Relaxed structures: P21/m TaSe3(001) on Pnma SrCaSn(100)

3 cells of TaSe3(001) on 2 of SrCaSn(100), with [100] along [001]; the film is strained by −2.5% and −2.7% in the plane and +2.3% along its normal. The learned potential PET-MAD placed the film on the substrate, for up to three pairs of terminations. DFT then relaxed up to 6 Å on each side of the interface, with the rest of the substrate held and the rest of the film rigid, and the same atoms of each slab alone.

The interface (24 Ca, 72 Se, 24 Sn, 24 Sr and 24 Ta atoms), relaxed in r2SCAN+rVV10:
168
Lattice="0 9.6068 0 -10.2823 0 0 0 0 60.48" pbc="T T F"
Sr -8.998 7.885 7.815
Sr -3.857 7.885 7.815
Ca -9.001 3.959 8.45
Ca -3.86 3.959 8.45
Sn -6.426 5.95 9.069
Sn -1.285 5.95 9.069
Sn -8.998 1.097 9.661
Sn -3.856 1.097 9.661
Ca -6.425 9.056 10.306
Ca -1.284 9.056 10.306
Sr -6.425 3.086 11.275
Sr -1.284 3.086 11.275
Sr -8.994 6.578 11.705
Sr -3.853 6.578 11.705
Ca -8.998 0.694 12.815
Ca -3.857 0.694 12.815
Sn -6.426 8.554 13.516
Sn -1.285 8.554 13.516
Sn -8.997 3.751 13.75
Sn -3.856 3.751 13.75
Ca -6.426 5.484 14.482
Ca -1.285 5.484 14.482
Sr -6.426 1.752 15.555
Sr -1.285 1.752 15.555
Sr -8.997 7.855 15.919
Sr -3.856 7.855 15.919
Ca -8.997 4.123 16.992
Ca -3.856 4.123 16.992
Sn -6.426 5.856 17.725
Sn -1.285 5.856 17.725
Sn -8.997 1.053 17.958
Sn -3.856 1.053 17.958
Ca -6.426 8.927 18.691
Ca -1.285 8.927 18.691
Sr -6.426 3.052 19.764
Sr -1.285 3.052 19.764
Sr -8.997 6.555 20.128
Sr -3.856 6.555 20.128
Ca -8.997 0.68 21.201
Ca -3.856 0.68 21.201
Sn -6.426 8.554 21.933
Sn -1.285 8.554 21.933
Sn -8.997 3.751 22.167
Sn -3.856 3.751 22.167
Ca -6.426 5.484 22.9
Ca -1.285 5.484 22.9
Sr -6.426 1.752 23.973
Sr -1.285 1.752 23.973
Sr -8.997 7.855 24.336
Sr -3.856 7.855 24.336
Ca -8.997 4.123 25.409
Ca -3.856 4.123 25.409
Sn -6.426 5.856 26.142
Sn -1.285 5.856 26.142
Sn -8.997 1.053 26.375
Sn -3.856 1.053 26.375
Ca -6.402 8.932 26.997
Ca -1.305 8.951 27.008
Sr -6.495 2.972 28.163
Sr -1.306 3.034 28.253
Sr -8.979 6.362 28.486
Sr -3.866 6.309 28.645
Ca -3.889 0.44 29.717
Ca -9.055 0.434 29.847
Sn -6.426 8.184 30.005
Sn -1.363 8.168 29.998
Sn -9.003 3.578 30.423
Sn -4.03 3.525 30.452
Ca -6.566 5.497 31.726
Ca -0.235 5.922 31.879
Sr -6.554 1.903 32.155
Sr -1.495 2.323 32.33
Se -5.215 8.945 32.615
Se -1.749 9.006 32.67
Se -8.682 9.477 33.008
Se -8.583 6.402 34.037
Se -5.165 6.312 34.127
Se -1.813 6.327 34.159
Se -3.495 3.582 34.401
Se -10.278 3.716 34.401
Se -6.904 3.712 34.406
Ta -3.507 8.258 34.529
Ta -6.872 8.315 34.604
Ta -0.062 8.309 34.643
Se -1.794 9.509 36.015
Se -5.174 9.478 36.053
Ta -8.605 4.64 36.158
Ta -5.169 4.594 36.175
Ta -1.775 4.589 36.179
Se -8.608 9.392 36.234
Se -6.889 6.534 36.789
Se -3.476 6.536 36.797
Se -0.05 6.531 36.786
Se -3.47 2.736 36.899
Se -6.905 2.76 36.941
Se -0.035 2.768 36.929
Se -8.615 4.86 38.897
Se -5.188 4.86 38.897
Se -1.76 4.86 38.897
Se -8.616 8.617 38.975
Se -5.188 8.617 38.975
Se -1.761 8.617 38.975
Se -6.901 2.032 39.337
Se -3.474 2.032 39.337
Se -0.046 2.032 39.337
Ta -6.901 6.729 39.582
Ta -3.474 6.729 39.582
Ta -0.047 6.729 39.582
Ta -8.615 3.017 41.05
Ta -5.187 3.017 41.05
Ta -1.76 3.017 41.05
Se -8.615 7.616 41.324
Se -5.187 7.616 41.324
Se -1.76 7.616 41.324
Se -6.901 4.925 41.636
Se -3.474 4.925 41.636
Se -0.046 4.925 41.636
Se -6.901 1.374 42.169
Se -3.474 1.374 42.169
Se -0.046 1.374 42.169
Se -8.615 3.406 43.879
Se -5.188 3.406 43.879
Se -1.76 3.406 43.879
Se -8.614 9.46 44.408
Se -5.187 9.46 44.408
Se -1.76 9.46 44.408
Se -6.901 6.768 44.719
Se -3.474 6.768 44.719
Se -0.046 6.768 44.719
Ta -6.901 1.761 44.996
Ta -3.474 1.761 44.996
Ta -0.046 1.761 44.996
Ta -8.615 7.656 46.462
Ta -5.188 7.656 46.462
Ta -1.76 7.656 46.462
Se -8.614 2.747 46.709
Se -5.187 2.747 46.709
Se -1.76 2.747 46.709
Se -6.902 5.768 47.068
Se -3.474 5.768 47.068
Se -0.047 5.768 47.068
Se -6.901 9.524 47.148
Se -3.473 9.524 47.148
Se -0.046 9.524 47.148
Se -8.616 7.766 49.214
Se -5.189 7.766 49.214
Se -1.761 7.766 49.214
Se -8.613 1.92 49.351
Se -5.186 1.92 49.351
Se -1.758 1.92 49.351
Se -6.902 4.898 49.588
Se -3.475 4.898 49.588
Se -0.048 4.898 49.588
Ta -6.902 0.014 49.917
Ta -3.474 0.014 49.917
Ta -0.047 0.014 49.917
Ta -8.618 5.891 51.279
Ta -5.191 5.891 51.279
Ta -1.764 5.891 51.279
Se -8.618 0.986 51.642
Se -5.19 0.986 51.642
Se -1.763 0.986 51.642
Se -6.906 7.788 51.97
Se -3.478 7.788 51.97
Se -0.051 7.788 51.97
Se -6.905 4.643 52.713
Se -3.477 4.643 52.713
Se -0.05 4.643 52.713

The strained slab of P21/m TaSe3(001) alone (72 Se and 24 Ta atoms), relaxed in r2SCAN+rVV10:
96
Lattice="0 9.6068 0 -10.2823 0 0 0 0 33.6" pbc="T T F"
Se -8.65 0.105 7.082
Se -5.223 0.105 7.082
Se -1.795 0.105 7.082
Se -8.65 6.598 7.864
Se -5.222 6.598 7.864
Se -1.795 6.598 7.864
Se -6.935 3.833 8.169
Se -3.508 3.833 8.169
Se -0.08 3.833 8.169
Ta -6.936 8.488 8.531
Ta -3.509 8.488 8.531
Ta -0.081 8.488 8.531
Ta -8.649 4.746 9.898
Ta -5.221 4.746 9.898
Ta -1.794 4.746 9.898
Se -8.65 9.484 10.222
Se -5.222 9.484 10.222
Se -1.795 9.485 10.221
Se -6.935 2.868 10.522
Se -3.507 2.868 10.522
Se -0.08 2.868 10.522
Se -6.935 6.616 10.609
Se -3.508 6.616 10.609
Se -0.08 6.616 10.609
Se -8.649 4.881 12.673
Se -5.221 4.881 12.673
Se -1.794 4.881 12.673
Se -8.649 8.639 12.752
Se -5.222 8.639 12.752
Se -1.794 8.639 12.752
Se -6.935 2.053 13.113
Se -3.507 2.053 13.113
Se -0.08 2.053 13.113
Ta -6.935 6.75 13.358
Ta -3.508 6.75 13.358
Ta -0.08 6.75 13.358
Ta -8.648 3.038 14.827
Ta -5.221 3.038 14.827
Ta -1.794 3.038 14.827
Se -8.649 7.637 15.101
Se -5.221 7.637 15.101
Se -1.794 7.637 15.101
Se -6.935 4.946 15.412
Se -3.508 4.946 15.412
Se -0.08 4.946 15.412
Se -6.935 1.396 15.946
Se -3.507 1.396 15.946
Se -0.08 1.396 15.946
Se -8.649 3.427 17.656
Se -5.221 3.427 17.656
Se -1.794 3.427 17.656
Se -8.648 9.481 18.185
Se -5.221 9.481 18.185
Se -1.793 9.481 18.185
Se -6.935 6.789 18.496
Se -3.507 6.789 18.496
Se -0.08 6.789 18.496
Ta -6.935 1.782 18.773
Ta -3.507 1.782 18.773
Ta -0.08 1.782 18.773
Ta -8.649 7.677 20.239
Ta -5.221 7.677 20.239
Ta -1.794 7.677 20.239
Se -8.648 2.768 20.486
Se -5.221 2.768 20.486
Se -1.793 2.768 20.486
Se -6.936 5.789 20.845
Se -3.508 5.789 20.845
Se -0.081 5.789 20.845
Se -6.935 9.545 20.924
Se -3.507 9.545 20.924
Se -0.08 9.545 20.924
Se -8.65 7.787 22.991
Se -5.223 7.787 22.991
Se -1.795 7.787 22.991
Se -8.647 1.942 23.128
Se -5.22 1.942 23.128
Se -1.792 1.942 23.128
Se -6.936 4.919 23.365
Se -3.509 4.919 23.365
Se -0.081 4.919 23.365
Ta -6.935 0.035 23.694
Ta -3.508 0.035 23.694
Ta -0.08 0.035 23.694
Ta -8.652 5.913 25.056
Ta -5.225 5.913 25.056
Ta -1.797 5.913 25.056
Se -8.651 1.007 25.419
Se -5.224 1.007 25.419
Se -1.796 1.007 25.419
Se -6.939 7.81 25.747
Se -3.512 7.81 25.747
Se -0.084 7.81 25.747
Se -6.938 4.664 26.49
Se -3.511 4.664 26.49
Se -0.083 4.664 26.49
